Relaxed structures from a DFT study of interstitial Cr in InAl7N8 (Cm)

They can include metastable forms and reference structures, such as a clean host or a free molecule. Learned potentials proposed many of the starting structures, and made any amorphous part.

A periodic cell (Al28CrIn4N32), relaxed in r2SCAN:
65
Lattice="-5.0701 6.3149 5.4776 5.0701 6.3149 -5.4776 -5.1002 6.3149 -5.4806" pbc="T T T"
Al -0.049 11.069 -8.234
N -0.706 9.478 -7.477
Al -2.603 9.466 -7.334
Al -2.496 12.623 -7.273
N -0.587 12.629 -7.276
Al -2.604 15.791 -7.271
Cr 3.465 7.896 -6.392
Al -0.005 6.327 -5.468
N 1.957 6.335 -5.47
Al -5.087 9.423 -5.473
N -3.138 9.455 -5.483
In 0.038 9.461 -5.532
N 2.16 9.456 -5.496
In -5.065 12.617 -5.5
N -2.954 12.617 -5.451
Al -5.097 15.795 -5.451
N -3.141 15.795 -5.432
Al -2.521 11.02 -4.553
N -0.625 7.793 -4.477
Al -2.51 7.894 -4.542
N -5.725 10.92 -4.501
N -0.638 11.123 -4.503
Al -2.493 14.202 -4.522
N -5.72 14.316 -4.485
N -5.719 17.282 -4.504
Al 2.482 7.904 -4.355
N -5.824 8.025 -4.358
N -3.219 4.806 -2.777
Al 0.012 4.79 -2.75
N -3.222 10.943 -2.77
Al -5.119 10.99 -2.756
Al 0.003 11.03 -2.755
N 1.936 4.769 -2.727
Al -5.093 7.911 -2.696
N -3.169 7.913 -2.732
Al -0.031 7.879 -2.709
Al -5.063 14.232 -2.749
N -3.128 14.234 -2.705
N 1.862 7.872 -2.618
N -0.792 12.519 -2.071
N -0.719 6.326 -1.966
Al -2.535 3.331 -1.931
N -0.615 3.269 -1.896
N -5.797 9.469 -1.926
Al -2.67 12.483 -1.929
Al -7.545 12.63 -1.858
N -5.613 12.625 -1.853
Al -2.598 6.341 -1.837
Al -2.484 9.452 -1.834
N -0.571 9.46 -1.821
Al -5.079 6.308 0.044
N -3.127 6.31 0.016
In -5.035 9.469 0.018
N -2.927 9.477 -0.003
N -7.972 12.634 -0.027
In -10.063 12.656 -0.049
Al -2.49 4.726 0.936
Al -2.504 7.894 0.943
Al -7.577 11.072 0.923
Al -2.486 11.068 0.931
N -5.692 7.777 1.019
N -5.699 11.185 0.984
N -3.143 7.867 2.745
N -3.14 4.74 2.753
Al -5.062 7.857 2.789

A periodic cell (Al56CrIn8N64, charge +2, atomic moments summing to 1.7 μB), relaxed in r2SCAN:
129
Lattice="-10.1702 -6.3149 -0.003 10.1702 -6.3149 0.003 0.0301 -6.3149 10.9582" pbc="T T T"
In -5.086 -9.472 0.005
N -2.976 -9.472 0.008
Al -0.019 -9.472 0.04
N 1.951 -9.472 0.014
N -8.08 -6.312 0.016
N -3.167 -6.318 0.02
In -0.019 -6.318 0.007
N 2.09 -6.318 0.019
N 7.004 -6.312 0.023
In 10.151 -6.312 0.01
Al -0.032 -3.157 0.036
N 1.918 -3.157 0.025
Al -5.109 -6.339 0.077
Al 5.061 -6.291 0.08
Al -7.638 -7.887 0.942
Al 2.532 -4.743 0.945
Al 2.542 -11.054 0.961
Al -2.54 -11.038 0.966
N -0.662 -10.932 1.018
N -0.662 -8.013 1.019
Al -2.54 -7.906 0.966
Al 2.542 -7.89 0.961
Al 7.619 -7.894 0.954
N -5.763 -7.79 1.024
N 4.424 -7.781 1.009
N -5.747 -4.848 1.006
N 4.408 -4.84 1.027
Al -2.551 -4.735 0.951
N -0.68 -4.619 1.004
N -0.68 -1.695 1.004
N -8.299 -7.886 2.739
Al -5.099 -7.872 2.75
Al 10.135 -7.896 2.742
Al -0.035 -4.734 2.739
N 1.871 -4.744 2.742
N -3.19 -11.059 2.781
Al 5.078 -11.065 2.758
Al -0.006 -11.025 2.758
N 1.91 -11.028 2.765
N -3.19 -7.885 2.781
Al -0.007 -7.919 2.759
N 1.909 -7.916 2.765
Al 5.079 -7.88 2.758
N 6.995 -7.877 2.762
N -3.176 -4.753 2.759
Al 5.071 -4.758 2.752
Al -7.676 -9.472 3.507
N -0.71 -9.472 3.53
N -5.793 -6.319 3.528
N 4.378 -6.311 3.531
N -0.686 -3.157 3.525
Al -2.487 -12.631 3.64
Al 2.489 -12.621 3.642
N -5.758 -9.473 3.569
Al -2.487 -6.313 3.641
Al 2.489 -6.324 3.642
N -0.57 -12.625 3.662
Al -2.599 -9.472 3.689
Al 2.598 -9.472 3.655
N 4.52 -9.472 3.665
Al 7.579 -9.472 3.653
N -0.57 -6.319 3.662
Al -5.888 -9.473 5.39
N -2.923 -12.652 5.479
In -5.026 -12.634 5.463
Al 0.02 -12.638 5.497
N 1.961 -12.623 5.5
In -10.106 -9.472 5.457
N -7.89 -9.473 5.467
In 0.03 -9.473 5.475
N 2.144 -9.472 5.486
Al 5.087 -9.472 5.511
N 7.045 -9.472 5.505
In -5.027 -6.311 5.463
N -2.924 -6.292 5.479
Al 0.02 -6.305 5.497
N 1.961 -6.321 5.5
N -2.96 -9.472 5.592
Al -2.495 -14.227 6.429
Al -2.405 -11.123 6.4
Al 2.574 -11.036 6.437
Al 7.674 -11.032 6.433
Al 2.574 -7.909 6.437
Al -2.404 -7.821 6.4
N -0.597 -14.109 6.487
Al 2.511 -14.131 6.485
N -0.569 -11.189 6.499
Al -7.66 -11.129 6.482
N -5.746 -10.964 6.544
N 4.456 -10.948 6.493
N -5.746 -7.981 6.544
N 4.455 -7.997 6.493
N -0.568 -7.755 6.498
N -0.597 -4.834 6.487
Cr -4.295 -9.472 7.104
N -3.153 -14.228 8.235
Al 0.029 -11.067 8.243
N 1.929 -11.059 8.247
N -3.212 -11.024 8.201
Al 5.102 -10.997 8.234
N 7.018 -11.031 8.238
N -3.212 -7.921 8.2
Al 0.028 -7.877 8.243
N 1.929 -7.886 8.246
Al 5.102 -7.949 8.233
Al -0.003 -14.188 8.251
N 1.928 -14.177 8.272
Al 4.996 -14.035 8.339
Al -5.174 -11.226 8.337
N -8.243 -11.082 8.269
Al 10.167 -11.071 8.254
N -5.71 -9.473 8.911
N -0.705 -12.619 8.998
N 4.393 -9.473 9.011
N -0.705 -6.325 8.998
Al -2.473 -15.787 9.144
N -0.551 -15.787 9.148
Al 2.504 -15.787 9.13
Al -2.585 -12.642 9.132
Al 7.585 -12.618 9.135
N -0.564 -9.472 9.133
Al 2.51 -9.472 9.141
Al -7.6 -12.673 9.166
N -5.682 -12.727 9.205
Al 2.57 -12.587 9.17
N 4.489 -12.534 9.209
Al -2.461 -9.473 9.156
In -5.057 -9.472 10.949
N -2.954 -9.472 10.955

A periodic cell (Al56CrIn8N64), relaxed in r2SCAN:
129
Lattice="-10.1702 -6.3149 -0.003 10.1702 -6.3149 0.003 0.0301 -6.3149 10.9582" pbc="T T T"
N -2.977 -9.473 0.009
Al -0.02 -9.473 0.041
N 1.931 -9.472 0.037
In -10.137 -6.316 -0.003
N -8.034 -6.321 0.017
Al -5.107 -6.309 0.044
N -3.142 -6.308 0.037
In 0.033 -6.315 0
N 2.136 -6.309 0.019
Al 5.064 -6.32 0.047
N 7.028 -6.322 0.04
In -5.058 -3.158 0.003
N -2.932 -3.158 -0.001
In 5.076 -3.158 0.003
Al 2.556 -11.055 0.968
Al -2.541 -11.047 0.962
N -0.66 -10.942 1.017
N -0.661 -8.004 1.017
Al -7.614 -7.923 0.979
Al -2.541 -7.898 0.962
Al 2.556 -7.889 0.968
Al 7.66 -7.899 0.965
N -5.74 -7.777 1.018
N 4.44 -7.788 1.026
N 4.43 -4.854 1.021
N -5.731 -4.841 1.023
Al -2.51 -4.731 0.962
Al 2.556 -4.707 0.981
N -0.604 -4.601 1.035
N -0.604 -1.714 1.035
Cr 0.944 -3.158 1.846
N -3.2 -11.059 2.764
Al -0.011 -11.003 2.76
N 1.903 -11.012 2.774
Al -5.112 -7.876 2.763
N -3.2 -7.886 2.764
Al -0.011 -7.943 2.76
N 1.904 -7.933 2.773
Al 5.094 -7.881 2.764
N 7.022 -7.872 2.774
N -8.331 -7.786 2.843
N -3.149 -4.757 2.771
N 1.84 -4.844 2.845
Al 5.059 -4.754 2.766
Al -5.076 -4.748 2.761
Al -0.081 -14.05 2.858
Al -0.081 -4.896 2.857
N -0.727 -9.473 3.533
N -5.785 -6.3 3.53
N 4.385 -6.33 3.533
N -0.644 -3.158 3.49
Al -7.577 -9.472 3.613
Al -2.541 -12.596 3.678
Al 2.494 -12.591 3.679
N -0.639 -12.532 3.722
N -5.662 -9.472 3.671
Al -2.613 -9.473 3.659
Al 2.602 -9.472 3.66
N 4.527 -9.472 3.672
Al 7.606 -9.473 3.654
N -0.639 -6.413 3.721
Al 2.494 -6.355 3.679
Al -2.541 -6.349 3.678
N -2.974 -12.63 5.505
Al -0.009 -12.613 5.543
N 1.939 -12.613 5.526
In 5.089 -12.63 5.493
In -10.129 -9.473 5.476
N -8.027 -9.472 5.475
Al -5.115 -9.472 5.523
N -3.16 -9.472 5.509
In 0.017 -9.473 5.479
N 2.133 -9.472 5.488
Al 5.095 -9.472 5.517
N 7.055 -9.472 5.505
N -2.974 -6.315 5.505
Al -0.01 -6.332 5.543
N 1.938 -6.331 5.526
In 5.089 -6.315 5.493
Al -2.52 -14.204 6.443
Al 2.554 -14.21 6.435
Al 7.651 -11.055 6.446
Al -7.617 -11.049 6.432
Al -2.538 -11.048 6.438
Al 2.569 -11.044 6.439
Al -2.538 -7.896 6.438
Al 2.568 -7.9 6.439
N -0.641 -14.096 6.497
N -0.663 -11.157 6.492
N -5.741 -10.939 6.504
N 4.447 -10.928 6.499
N -5.741 -8.006 6.504
N 4.447 -8.016 6.499
N -0.663 -7.788 6.492
N -0.641 -4.849 6.497
Al 0.008 -14.192 8.243
Al 5.077 -14.223 8.246
N -8.249 -11.071 8.248
Al 0.002 -11.083 8.214
N 1.914 -11.075 8.227
Al 10.178 -11.068 8.246
Al -5.093 -11.037 8.244
N -3.183 -11.045 8.242
Al 5.093 -11.033 8.242
N -3.183 -7.9 8.242
Al 0.002 -7.863 8.214
N 1.914 -7.87 8.227
Al 5.092 -7.911 8.241
N -3.162 -14.227 8.25
N 1.922 -14.189 8.251
N 7.008 -11.032 8.253
N -0.695 -12.629 9.009
N -5.78 -9.472 9.015
N -0.625 -9.473 9.037
N 4.394 -9.472 8.999
N -0.695 -6.316 9.009
Al -2.478 -15.787 9.139
Al 2.499 -15.787 9.142
Al -7.564 -12.639 9.14
Al -2.583 -12.63 9.138
Al 2.607 -12.621 9.142
Al 7.587 -12.63 9.14
Al -2.525 -9.473 9.098
Al 2.501 -9.473 9.099
N -0.558 -15.787 9.15
N -5.641 -12.634 9.151
N 4.529 -12.625 9.154
Al -0.083 -9.472 10.802
N 1.882 -9.472 10.845

A periodic cell (Al56CrIn8N64, charge +1, atomic moments summing to 0.8 μB), relaxed in r2SCAN:
129
Lattice="-10.1702 -6.3149 -0.003 10.1702 -6.3149 0.003 0.0301 -6.3149 10.9582" pbc="T T T"
N -2.978 -9.472 0.008
Al -0.03 -9.472 0.039
N 1.922 -9.472 0.032
N -8.055 -6.291 -0.002
Al -5.103 -6.307 0.037
N -3.147 -6.308 0.032
N 2.115 -6.339 0.001
Al 5.067 -6.323 0.04
N 7.024 -6.321 0.035
In -5.061 -3.158 -0.001
Al -7.605 -7.844 0.929
Al 2.565 -4.786 0.932
Al -2.546 -11.045 0.959
Al 2.553 -11.039 0.961
N -0.667 -10.939 1.021
N -0.667 -8.006 1.021
Al -2.547 -7.899 0.959
Al 2.553 -7.905 0.961
Al 7.64 -7.892 0.965
N -5.743 -7.775 1.014
N 4.436 -7.787 1.021
N 4.427 -4.855 1.017
N -5.735 -4.842 1.018
Al -2.53 -4.737 0.962
N -0.621 -4.612 1.034
N -0.621 -1.703 1.034
Cr 0.84 -3.158 1.84
N -3.2 -11.058 2.762
Al 5.083 -11.065 2.763
Al -0.012 -10.999 2.759
N 1.902 -11.026 2.768
N -8.278 -7.874 2.786
Al -5.109 -7.875 2.76
N -3.2 -7.886 2.763
Al -0.012 -7.947 2.759
N 1.902 -7.919 2.768
Al 5.083 -7.879 2.763
N 7.014 -7.869 2.774
N -3.157 -4.761 2.771
N 1.893 -4.757 2.788
Al 5.061 -4.755 2.763
Al -0.107 -14.051 2.857
Al -0.107 -4.895 2.857
N -0.729 -9.473 3.533
N -5.795 -6.308 3.524
N 4.375 -6.322 3.528
N -0.659 -3.158 3.493
Al -2.544 -12.595 3.678
Al 2.491 -12.61 3.666
N -0.627 -12.536 3.72
Al -7.568 -9.473 3.709
N -5.67 -9.472 3.668
Al -2.615 -9.472 3.66
Al 2.595 -9.472 3.661
N 4.519 -9.472 3.669
Al 7.583 -9.472 3.656
Al -2.545 -6.35 3.679
N -0.627 -6.41 3.72
Al 2.491 -6.335 3.666
In 0.015 -15.787 5.491
N -2.978 -12.628 5.501
Al -0.014 -12.612 5.548
N 1.934 -12.623 5.513
In 5.084 -12.63 5.491
N -8.052 -9.472 5.509
Al -5.107 -9.472 5.525
N -3.161 -9.472 5.509
In 0.013 -9.473 5.479
N 2.126 -9.472 5.487
Al 5.082 -9.472 5.518
N 7.043 -9.472 5.504
N -2.978 -6.316 5.502
Al -0.014 -6.333 5.548
N 1.933 -6.321 5.513
In 5.084 -6.314 5.491
Al -2.532 -14.204 6.442
Al 2.55 -14.205 6.448
Al -7.621 -11.054 6.445
Al 7.639 -11.055 6.445
Al -2.542 -11.049 6.437
Al 2.561 -11.043 6.438
Al -2.542 -7.895 6.437
Al 2.56 -7.901 6.438
N -0.652 -14.091 6.496
N -0.666 -11.155 6.492
N -5.746 -10.937 6.498
N 4.437 -10.931 6.498
N -5.746 -8.007 6.498
N 4.437 -8.013 6.499
N -0.666 -7.79 6.491
N -0.652 -4.854 6.496
N -3.172 -14.229 8.247
Al -0.003 -14.193 8.241
Al 5.073 -14.223 8.241
N -8.259 -11.068 8.248
Al 0 -11.086 8.21
N 1.911 -11.07 8.241
Al 10.168 -11.067 8.244
Al -5.098 -11.037 8.238
N -3.187 -11.043 8.24
Al 5.085 -11.032 8.24
N -3.187 -7.902 8.24
Al 0 -7.859 8.211
N 1.911 -7.875 8.241
Al 5.084 -7.912 8.241
N 1.911 -14.191 8.251
N 6.998 -11.031 8.25
N -0.703 -12.626 9.004
N -5.782 -9.472 9.011
N -0.613 -9.473 9.04
N 4.383 -9.472 9.004
N -0.702 -6.318 9.004
Al -2.484 -15.787 9.136
N -0.563 -15.787 9.149
Al 2.497 -15.787 9.139
Al -7.566 -12.628 9.127
N -5.646 -12.633 9.149
Al -2.592 -12.632 9.131
Al 2.604 -12.631 9.129
Al 7.579 -12.627 9.134
Al -2.528 -9.472 9.091
Al 2.499 -9.472 9.122
N 4.524 -12.627 9.152
Al -0.144 -9.472 10.808
In -10.129 -12.617 10.948
In 0.041 -12.643 10.951
N -2.897 -9.472 10.954
N 1.948 -9.472 10.951
In 5.112 -9.473 10.957

A periodic cell (Al56CrIn8N64, charge +3, atomic moments summing to 2.6 μB), relaxed in r2SCAN:
129
Lattice="-10.1702 -6.3149 -0.003 10.1702 -6.3149 0.003 0.0301 -6.3149 10.9582" pbc="T T T"
N -2.944 -9.472 0.002
Al -0.012 -9.472 0.024
N 1.947 -9.472 0.021
Al -5.076 -6.305 0.009
N -3.128 -6.314 0.019
Al 5.095 -6.324 0.012
N 7.043 -6.316 0.022
N 2.065 -3.157 0.128
Al 2.576 -11.031 0.945
Al 2.576 -7.914 0.945
Al -7.489 -7.813 0.902
Al 2.681 -4.817 0.905
Al -2.52 -11.037 0.952
N -0.639 -10.956 1.007
N -0.64 -7.988 1.007
Al -2.52 -7.907 0.952
N -5.664 -7.762 1.008
N 4.477 -7.792 1.005
Al 7.572 -7.823 1.006
N 4.506 -4.868 1.012
N -5.694 -4.837 1.002
Al -2.598 -4.807 1.003
N -0.63 -4.59 1.056
N -0.629 -1.725 1.057
Cr 0.793 -3.158 1.65
Al 0.003 -10.994 2.747
N -8.34 -7.964 2.694
Al 0.003 -7.952 2.747
N 1.916 -7.908 2.75
N 1.83 -4.667 2.697
Al -5.066 -11.065 2.755
N -3.171 -11.057 2.759
Al 5.063 -11.073 2.769
N 1.916 -11.038 2.75
Al -5.066 -7.879 2.755
N -3.171 -7.887 2.759
Al 5.064 -7.871 2.768
N 7.006 -7.862 2.79
N -3.164 -4.768 2.787
Al -0.143 -14.039 2.888
Al -0.143 -4.907 2.889
N -0.645 -3.158 3.444
N -0.707 -9.473 3.522
N -5.814 -6.333 3.507
N 4.356 -6.297 3.51
N -5.657 -9.472 3.65
Al -2.54 -12.578 3.689
Al 2.481 -12.611 3.655
N -0.62 -12.526 3.723
Al -7.533 -9.473 3.705
Al -2.589 -9.472 3.655
Al 2.596 -9.472 3.661
N 4.522 -9.472 3.664
Al 7.554 -9.472 3.661
Al -2.54 -6.366 3.688
N -0.62 -6.419 3.723
Al 2.481 -6.335 3.655
In 0.012 -15.788 5.493
N -2.988 -12.635 5.491
N 1.927 -12.632 5.491
In 5.073 -12.626 5.483
N -8.058 -9.472 5.478
Al -5.095 -9.472 5.517
N -3.152 -9.472 5.497
In 0.009 -9.473 5.479
N 2.12 -9.473 5.48
Al 5.074 -9.472 5.521
N 7.045 -9.472 5.495
N -2.988 -6.31 5.491
N 1.927 -6.313 5.491
In 5.073 -6.319 5.483
Al -0.014 -12.605 5.557
Al -0.014 -6.34 5.557
Al -2.537 -14.204 6.438
Al 2.549 -14.207 6.434
Al -7.622 -11.052 6.431
Al -2.543 -11.06 6.412
Al 7.633 -11.055 6.44
Al 2.555 -11.038 6.439
Al -2.543 -7.884 6.412
Al 2.555 -7.907 6.439
N -0.654 -14.092 6.486
N -0.668 -11.155 6.495
N -5.754 -10.935 6.475
N 4.431 -10.932 6.496
N -5.754 -8.01 6.475
N 4.431 -8.012 6.496
N -0.668 -7.79 6.495
N -0.654 -4.853 6.485
N -3.167 -14.233 8.242
Al 0.006 -14.193 8.235
N 1.922 -14.19 8.237
Al 5.06 -14.208 8.213
N -8.249 -11.07 8.234
Al -5.11 -11.052 8.21
N -3.206 -11.065 8.208
Al -0.005 -11.077 8.216
Al 10.176 -11.066 8.238
Al 5.087 -11.025 8.236
N 7.004 -11.027 8.245
N -3.206 -7.88 8.208
Al -0.005 -7.868 8.216
Al 5.087 -7.919 8.236
N 1.903 -11.061 8.257
N 1.903 -7.884 8.257
N -0.696 -12.622 9.008
N -5.757 -9.472 8.993
Al -2.597 -9.473 8.951
N -0.671 -9.473 9.022
N 4.374 -9.472 9.014
N -0.696 -6.323 9.008
Al -2.468 -15.787 9.126
N -0.548 -15.787 9.139
Al 2.507 -15.788 9.124
Al -7.557 -12.628 9.111
N -5.642 -12.635 9.138
Al -2.584 -12.64 9.112
Al 2.613 -12.632 9.114
N 4.529 -12.624 9.141
Al 7.586 -12.62 9.115
Al 2.488 -9.473 9.151
Al -0.848 -9.472 10.818
In -5.018 -15.787 10.939
In -10.094 -12.631 10.933
In 0.077 -12.629 10.936
In -5.02 -9.472 10.929
N -2.79 -9.472 10.936
N 2.177 -12.651 10.956
N -7.994 -12.608 10.953

A periodic cell (Al28CrIn4N32, charge +1, atomic moments summing to 0.8 μB), relaxed in r2SCAN:
65
Lattice="-5.0701 6.3149 5.4776 5.0701 6.3149 -5.4776 -5.1002 6.3149 -5.4806" pbc="T T T"
Al -0.058 10.985 -8.191
N -0.746 9.436 -7.418
Al -2.489 12.612 -7.304
N -0.556 12.603 -7.279
Al -2.605 15.762 -7.296
Al -2.624 9.467 -7.246
N 2.12 9.449 -5.453
In 0.014 9.453 -5.474
N -2.932 12.623 -5.474
N -2.966 6.285 -5.422
Al -0.022 6.289 -5.423
N 1.926 6.292 -5.434
Al -5.111 9.441 -5.413
N -3.157 9.463 -5.406
In -5.014 12.536 -5.44
Al -0.015 12.617 -5.423
Al -5.075 15.798 -5.404
N -3.147 15.755 -5.447
N -0.652 7.761 -4.465
Al -2.522 7.872 -4.499
Al 2.558 7.871 -4.509
Al -2.511 11.051 -4.531
N -0.638 11.147 -4.452
Al -2.524 14.191 -4.506
N -5.749 17.24 -4.451
N -5.731 7.976 -4.437
N -5.76 10.901 -4.443
N -5.77 14.293 -4.447
Al 0.021 7.846 -2.751
N -3.226 11.108 -2.754
N -3.218 4.609 -2.74
Al -0.005 4.721 -2.702
N 1.911 4.732 -2.691
Al -5.078 7.89 -2.7
N -3.135 7.897 -2.667
N 1.92 7.853 -2.702
Al -5.134 11.032 -2.707
Al 0 11.059 -2.705
Al -5.102 14.199 -2.706
N -3.187 14.207 -2.707
N -0.729 6.271 -1.956
Al -2.69 6.136 -1.895
N -5.779 9.451 -1.941
Al -2.571 9.639 -1.902
N -0.726 12.604 -1.934
Al -2.495 3.108 -1.803
N -0.58 3.137 -1.784
N -0.588 9.479 -1.815
Al -7.582 12.593 -1.766
N -5.671 12.613 -1.791
Al -2.607 12.643 -1.805
Cr -1.687 7.876 -0.887
N -3.112 6.313 0.043
In -5.054 9.447 0.012
N -2.921 9.437 0.019
In -10.146 12.608 0.01
Al -2.525 4.711 0.975
N -5.711 7.764 1.04
Al -7.598 11.007 0.953
Al -2.516 11.034 0.974
N -5.721 11.13 1.031
Al -2.603 7.881 1.166
N -3.159 4.736 2.789
Al -5.114 7.856 2.804
N -3.208 7.852 2.893

A periodic cell (Al28CrIn4N32, charge +3, atomic moments summing to 2.6 μB), relaxed in r2SCAN:
65
Lattice="-5.0701 6.3149 5.4776 5.0701 6.3149 -5.4776 -5.1002 6.3149 -5.4806" pbc="T T T"
Al -0.044 11.069 -8.246
N -0.716 9.505 -7.472
Al -2.606 9.527 -7.374
Al -2.501 12.656 -7.353
Al -2.605 15.783 -7.373
N -0.556 12.656 -7.314
N -3.234 9.621 -5.56
N -3.235 15.685 -5.561
In 0.002 9.515 -5.522
N 2.1 9.505 -5.507
N -2.984 12.655 -5.536
N -2.948 6.338 -5.432
Al -0.108 12.656 -5.418
Al -2.706 8.143 -4.703
Al 2.559 7.92 -4.58
Al -2.562 11.113 -4.56
Al -2.562 14.196 -4.559
N -0.737 7.775 -4.486
N -5.724 8.04 -4.513
N -5.788 10.985 -4.505
N -0.693 11.159 -4.479
N -5.789 14.325 -4.505
N -5.721 17.271 -4.515
Cr -1.801 6.336 -3.667
N -3.134 4.806 -2.794
N 1.92 4.791 -2.782
Al -5.111 7.927 -2.769
N -3.133 7.876 -2.793
N 1.917 7.89 -2.782
Al -5.105 11.057 -2.773
N -3.197 11.05 -2.763
Al -5.105 14.255 -2.774
N -3.197 14.262 -2.762
Al 0.049 4.707 -2.72
Al 0.046 7.972 -2.718
Al -0.019 11.096 -2.743
N -0.768 6.339 -2.016
N -5.785 9.491 -1.994
N -0.714 12.655 -1.997
Al -2.493 3.168 -1.867
N -0.594 3.18 -1.853
Al -2.495 9.514 -1.866
N -0.596 9.5 -1.854
Al -7.567 12.654 -1.858
N -5.66 12.656 -1.863
Al -2.6 12.656 -1.889
Al -2.799 6.342 -1.602
Al -5.024 12.652 -0.094
Al -0.081 3.222 -0.016
In 0.012 6.339 -0.022
In -5.071 9.486 -0.044
N -2.971 9.492 -0.028
Al -0.084 9.457 -0.018
N -3.129 12.657 -0.028
N -3.234 6.341 0.139
Al -7.791 10.852 0.774
Al -2.511 11.078 0.897
Al -2.555 4.751 0.981
N -5.764 7.838 0.998
Al -2.556 7.932 0.982
N -5.805 11.22 0.994
Al -5.089 7.9 2.734
N -3.174 4.77 2.783
N -3.174 7.91 2.784
In -5.084 6.342 5.426

A periodic cell (Al28CrIn4N32, charge +2, atomic moments summing to 1.7 μB), relaxed in r2SCAN:
65
Lattice="-5.0701 6.3149 5.4776 5.0701 6.3149 -5.4776 -5.1002 6.3149 -5.4806" pbc="T T T"
Al -0.144 11.278 -8.129
N -0.656 9.52 -7.563
Al -2.604 9.52 -7.344
Al -2.564 12.724 -7.306
N -0.649 12.777 -7.252
Al -2.648 15.829 -7.287
N -2.979 6.356 -5.491
N 1.923 6.38 -5.486
N -3.151 9.519 -5.502
In -0.001 9.517 -5.532
N 2.101 9.52 -5.504
N -2.983 12.681 -5.488
Al -0.01 6.366 -5.441
N -2.977 15.835 -5.388
Al -2.556 7.94 -4.575
Al -2.555 11.096 -4.574
Al -2.426 14.197 -4.57
N -0.679 7.833 -4.52
N -5.765 8.042 -4.507
Al 2.53 7.962 -4.542
N -5.764 10.993 -4.506
N -0.679 11.202 -4.518
N -5.784 14.35 -4.438
N -5.788 17.316 -4.44
Cr -4.324 15.834 -3.882
N -3.242 4.749 -2.777
N -3.235 7.931 -2.777
Al -0.046 7.922 -2.771
Al -5.137 7.981 -2.767
Al -5.135 11.053 -2.766
N -3.234 11.106 -2.775
Al -0.043 11.113 -2.771
N -3.239 14.286 -2.78
Al -0.007 4.8 -2.705
N 1.907 4.816 -2.704
N 1.865 7.94 -2.733
Al -5.211 14.075 -2.648
N -0.742 6.365 -1.983
N -5.809 9.517 -1.972
Al -2.614 9.517 -1.998
N -0.701 9.518 -1.95
N -0.74 12.67 -1.983
Al -2.622 6.365 -1.867
Al -2.621 12.672 -1.866
Al -2.488 3.203 -1.828
N -0.583 3.201 -1.834
Al -7.631 12.628 -1.833
N -5.716 12.575 -1.774
Al -0.822 9.516 -0.123
Al -0.016 3.203 0.014
N -3.149 6.34 -0.01
Al -5.082 6.355 0.036
In 0.016 6.374 -0.034
In -5.057 9.517 -0.036
N -2.837 9.516 -0.046
Al -2.538 4.762 0.938
Al -7.497 11.157 0.912
N -5.638 7.824 1.015
Al -2.599 7.868 0.975
N -5.639 11.212 1.014
Al -2.601 11.164 0.976
N -3.202 4.777 2.748
Al -5.073 7.919 2.772
N -3.159 7.908 2.774
In -5.051 6.348 5.444

A periodic cell (Al28CrIn4N32, charge +3, net moment 3 μB), relaxed in HSE06:
65
Lattice="-5.0701 6.3149 5.4776 5.0701 6.3149 -5.4776 -5.1002 6.3149 -5.4806" pbc="T T T"
Al -0.162 11.225 -8.069
N -0.634 9.472 -7.518
Al -2.595 9.472 -7.302
Al -2.548 12.687 -7.277
Al -2.639 15.787 -7.258
N -0.631 12.733 -7.226
N -2.974 6.304 -5.464
N 1.95 6.332 -5.462
N -3.134 9.472 -5.467
In 0.024 9.472 -5.485
N 2.117 9.472 -5.464
In -5.066 12.644 -5.488
N -2.974 12.639 -5.464
Al 0.013 6.312 -5.413
Al -5.096 9.472 -5.43
N -3.005 15.787 -5.331
Al -2.537 7.888 -4.556
Al -2.537 11.055 -4.556
Al -2.389 14.138 -4.553
N -0.659 7.782 -4.505
Al 2.553 7.913 -4.506
N -5.743 7.984 -4.478
N -5.743 10.96 -4.478
N -0.659 11.161 -4.505
N -5.712 14.359 -4.425
N -5.712 17.214 -4.425
Cr -4.29 15.786 -3.821
N -3.248 4.657 -2.775
N -3.218 7.874 -2.756
Al -0.03 7.868 -2.758
N -3.218 11.07 -2.756
Al -0.03 11.075 -2.758
N -3.248 14.286 -2.775
Al 0.028 4.754 -2.68
N 1.951 4.769 -2.679
Al -5.121 7.937 -2.738
N 1.881 7.898 -2.699
Al -5.121 11.006 -2.738
Al -5.232 14.033 -2.591
N -0.723 6.312 -1.955
Al -2.609 9.472 -2.003
N -0.692 9.472 -1.952
N -0.723 12.631 -1.955
N -5.794 9.472 -1.934
Al -2.436 3.157 -1.763
N -0.549 3.157 -1.804
Al -2.602 6.321 -1.838
Al -7.618 12.571 -1.799
Al -2.602 12.623 -1.838
N -5.701 12.525 -1.748
Al -0.86 9.472 -0.149
N -3.12 6.296 0.016
In -5.024 9.472 -0.015
N -2.812 9.472 -0.027
In -10.136 12.614 -0.01
Al -5.058 6.316 0.065
Al -7.459 11.12 0.924
Al -2.517 4.715 0.972
N -5.609 7.79 1.039
Al -2.58 7.824 1.002
Al -2.58 11.119 1.002
N -5.61 11.153 1.039
N -3.189 4.73 2.779
Al -5.042 7.875 2.798
N -3.119 7.859 2.799
